Relaxed surfaces of GaMg6Ge2 (P-62m)

Miller indices refer to the conventional cell with roughly a = 7.5 Å, c = 3.7 Å. A slab's termination, or an adsorbate's site, needn't be the most stable one. Unless it was free, the lattice is the bulk crystal's, which may come from another functional.

A (10-11) slab (8 Ga, 16 Ge and 48 Mg atoms), relaxed in r2SCAN+rVV10 with the first 26 atoms held:
72
Lattice="8.2125 0 0 1.9475 12.9057 0 0 0 27.7705" pbc="T T F"
Ge 6.054 2.939 11.644
Ge 2.921 9.392 11.644
Ga 1.947 0.945 12.204
Mg 0.689 3.538 12.204
Ga 7.028 7.398 12.204
Mg 5.769 9.991 12.204
Ge 2.921 5.405 12.764
Ge 8.001 11.858 12.764
Mg 3.732 2.843 13.015
Mg 8.812 9.296 13.015
Mg 5.769 5.186 13.555
Mg 2.636 11.638 13.555
Mg 8.812 6.202 13.885
Mg 5.679 12.654 13.885
Mg 6.412 1.511 14.216
Mg 3.279 7.964 14.216
Mg 1.3 1.663 14.755
Mg 6.38 8.116 14.755
Ge 8.001 3.884 15.006
Ge 4.869 10.337 15.006
Ga 3.895 1.891 15.567
Mg 2.636 4.483 15.567
Ga 8.975 8.344 15.567
Mg 7.716 10.936 15.567
Ge 4.869 6.35 16.127
Ge 9.949 12.803 16.127
Mg 4.928 4.284 7.365
Mg 7.786 6.219 7.834
Mg 4.672 12.605 7.824
Mg 2.566 6.248 8.107
Mg 7.727 12.612 8.078
Ge 4.303 1.911 8.245
Ge 9.345 8.431 8.42
Ga 5.139 6.536 8.661
Ga 2.079 12.853 8.706
Mg 3.758 9.078 8.945
Mg 6.979 2.461 9.027
Ge 0.947 4.442 9.385
Ge 6.074 10.939 9.431
Mg 1.824 1.956 9.518
Mg 6.896 8.445 9.585
Mg 9.034 10.664 10.057
Mg 3.8 4.251 10.241
Mg 6.809 5.249 10.522
Mg 3.749 11.723 10.575
Mg 4.481 0.573 10.846
Mg 1.295 6.961 10.881
Mg 4.445 7.157 11.345
Mg 7.594 0.664 11.363
Mg 5.679 3.764 16.437
Mg 2.568 10.194 16.4
Mg 7.78 6.09 16.867
Mg 4.578 12.594 16.925
Mg 2.536 7.14 17.188
Mg 5.7 0.726 17.253
Mg 8.358 2.463 17.533
Mg 5.144 8.81 17.693
Mg 3.168 2.608 18.249
Mg 8.218 9.083 18.17
Ge 6.78 11.292 18.338
Ge 1.744 4.816 18.38
Mg 9.723 11.782 18.747
Mg 4.567 5.461 18.838
Ga 2.635 9.167 19.038
Ga 5.743 2.808 19.133
Ge 6.677 7.139 19.293
Ge 1.692 0.637 19.53
Mg 7.54 4.677 19.654
Mg 4.431 11.017 19.673
Mg 1.18 7.007 19.88
Mg 4.414 0.498 19.985
Mg 7.663 1.609 20.431

A (11-22) slab (7 Ga, 14 Ge and 42 Mg atoms), relaxed in r2SCAN+rVV10 with the first 24 atoms held:
63
Lattice="8.2125 0 0 0 12.424 0 0 0 26.904" pbc="T T F"
Mg 7.566 0 11.213
Mg 6.864 4.605 11.605
Mg 6.864 7.819 11.605
Ga 1.947 0 12.056
Ge 6.054 2.071 12.056
Ge 6.054 10.353 12.056
Mg 1.332 6.212 12.4
Mg 0.689 2.496 12.758
Mg 0.689 9.928 12.758
Mg 4.433 6.212 12.96
Mg 3.732 1.607 13.351
Mg 3.732 10.817 13.351
Ge 2.921 4.141 13.803
Ga 7.028 6.212 13.803
Ge 2.921 8.283 13.803
Mg 6.412 0 14.146
Mg 5.769 3.716 14.504
Mg 5.769 8.708 14.504
Mg 1.3 0 14.706
Mg 0.599 4.605 15.098
Mg 0.599 7.819 15.098
Ga 3.895 0 15.549
Ge 8.001 2.071 15.549
Ge 8.001 10.353 15.549
Mg 2.802 0 7.51
Mg 5.867 0 7.73
Mg 4.817 4.557 8.149
Mg 4.817 7.867 8.149
Ga 0.181 0 8.418
Ge 4.326 2.041 8.555
Ge 4.326 10.383 8.555
Mg 7.627 6.212 9.127
Mg 7.013 2.353 9.381
Mg 2.412 6.212 9.429
Mg 7.013 10.071 9.381
Mg 1.826 1.69 9.77
Mg 1.826 10.734 9.77
Ge 0.898 4.17 10.24
Ga 5.022 6.212 10.23
Ge 0.898 8.254 10.24
Mg 4.489 0 10.658
Mg 3.775 3.699 11.033
Mg 3.775 8.725 11.033
Mg 3.194 6.212 15.873
Mg 2.789 2.564 16.074
Mg 2.789 9.86 16.074
Mg 6.21 6.212 16.443
Mg 5.669 1.578 16.834
Mg 5.669 10.846 16.834
Ga 0.565 6.212 17.296
Ge 4.741 4.151 17.362
Ge 4.741 8.273 17.362
Mg 2.597 0 17.907
Mg 7.404 3.909 17.89
Mg 7.404 8.515 17.89
Ge 1.108 2.167 18.273
Ge 1.108 10.257 18.273
Mg 2.251 4.613 18.41
Mg 2.251 7.811 18.41
Mg 7.8 0 18.679
Ga 5.132 0 19.058
Mg 3.942 2.358 19.17
Mg 3.942 10.066 19.17

A (10-12) slab (6 Ga, 12 Ge and 36 Mg atoms), relaxed in r2SCAN+rVV10:
54
Lattice="7.173 0 0 0 13.0518 0 0 0 25.3666" pbc="T T F"
Mg 1.435 2.547 7.459
Ga 7.15 0.197 7.879
Mg 2.126 8.188 7.88
Mg 4.402 0.207 8.194
Mg 5.717 6.95 8.217
Ge 0.116 4.809 8.32
Mg 1.693 11.176 8.343
Mg 2.785 5.11 8.377
Mg 4.511 9.762 8.858
Ge 7.093 9.207 9.031
Mg 6.214 2.439 9.104
Ge 3.583 2.689 9.075
Mg 1.869 0.72 9.831
Ga 3.616 7.179 9.904
Mg 0.803 6.76 10.14
Mg 6.333 11.942 10.202
Ge 3.58 11.761 10.461
Mg 5.077 4.843 10.583
Mg 1.472 3.664 10.863
Mg 2.599 9.299 11.285
Ga 7.109 1.245 11.539
Mg 4.35 1.387 11.538
Ge 0.009 9.771 11.593
Mg 5.455 7.761 11.855
Mg 2.718 6.228 12.365
Mg 1.394 11.969 12.444
Ge 0.036 5.773 12.497
Ge 3.622 3.816 12.869
Mg 4.98 10.673 12.923
Mg 6.304 3.361 13.001
Mg 1.868 1.828 13.511
Mg 0.763 8.202 13.828
Ga 3.523 8.344 13.828
Ge 3.596 12.87 13.773
Mg 6.185 0.291 14.082
Mg 5.059 5.925 14.503
Mg 1.49 4.747 14.783
Ge 7.167 10.88 14.906
Mg 4.389 2.83 15.226
Mg 2.747 10.7 15.164
Ga 0.029 2.41 15.463
Mg 5.455 8.869 15.536
Ge 3.507 0.382 16.336
Ge 7.169 6.901 16.292
Mg 2.627 7.15 16.263
Mg 0.925 12.879 16.509
Mg 6.371 4.479 16.99
Ge 3.702 4.78 17.046
Mg 5.279 11.465 17.024
Mg 2.131 2.639 17.15
Mg 0.815 9.382 17.172
Mg 5.713 1.401 17.486
Ga 3.563 9.393 17.488
Mg 5.022 7.043 17.908
